Relaxed crystal structures

Nb2SiTe2 (R3m), relaxed in r2SCAN+rVV10:
{"group": "R3m", "cell": {"a": 3.437, "c": 32.941}, "sites": [["Nb", "3a", 0, 0, 0.3831], ["Nb", "3a", 0, 0, 0.2767], ["Si", "3a", 0, 0, -0.0035], ["Te", "3a", 0, 0, 0.7751], ["Te", "3a", 0, 0, 0.5513]]}

Nb2CS2 (P-3m1), relaxed in r2SCAN+D4:
{"group": "P-3m1", "cell": {"a": 3.28, "c": 8.693}, "sites": [["Nb", "2d", "1/3", "2/3", 0.137], ["C", "1a", 0, 0, 0], ["S", "2d", "1/3", "2/3", 0.677]]}
